Relaxed structures: Ti2As

Superlattices of Ti2As and Hf2As were built with (110) interfaces. Each has n planes of Ti and then n of Hf, and n was varied. Each stands free: its atoms and lattice relaxed, so the two kinds of layer share one in-plane lattice. The two pure crystals are given unstrained, in the same structure.

Ti2As (I4/mmm), relaxed in r2SCAN (VASP):
{"group": "I4/mmm", "cell": {"a": 3.672, "c": 14.188}, "sites": [["As", "4e", 0, 0, 0.3626], ["Ti", "4c", 0, 0.5, 0], ["Ti", "4e", 0, 0, 0.1787]]}

Ti2As (I4/mmm), relaxed in PBEsol (GPAW):
{"group": "I4/mmm", "cell": {"a": 3.633, "c": 14.098}, "sites": [["As", "4e", 0, 0, 0.3628], ["Ti", "4c", 0, 0.5, 0], ["Ti", "4e", 0, 0, 0.1789]]}

HfTiAs (I4/mmm), 1 + 1 superlattice, relaxed in PBEsol (GPAW):
{"group": "I4/mmm", "cell": {"a": 3.838, "c": 14.256}, "sites": [["As", "4e", 0, 0, 0.3553], ["Hf", "4c", 0, 0.5, 0], ["Ti", "4e", 0, 0, 0.1762]]}

HfTiAs (Cmm2), 2 + 2 superlattice, relaxed in PBEsol (GPAW):
{"group": "Cmm2", "cell": {"a": 5.356, "b": 14.486, "c": 5.328}, "sites": [["As", "4e", 0, 0.1357, 0.4892], ["As", "4e", 0, 0.3607, 0.0082], ["Hf", "4d", 0.2499, 0, 0.7525], ["Hf", "4e", 0, 0.3208, 0.5044], ["Ti", "4d", 0.2496, 0.5, 0.2503], ["Ti", "4e", 0, 0.1775, 0.9954]]}

Hf2As (I4/mmm), relaxed in PBEsol (GPAW):
{"group": "I4/mmm", "cell": {"a": 3.887, "c": 14.874}, "sites": [["As", "4e", 0, 0, 0.3623], ["Hf", "4c", 0, 0.5, 0], ["Hf", "4e", 0, 0, 0.1788]]}
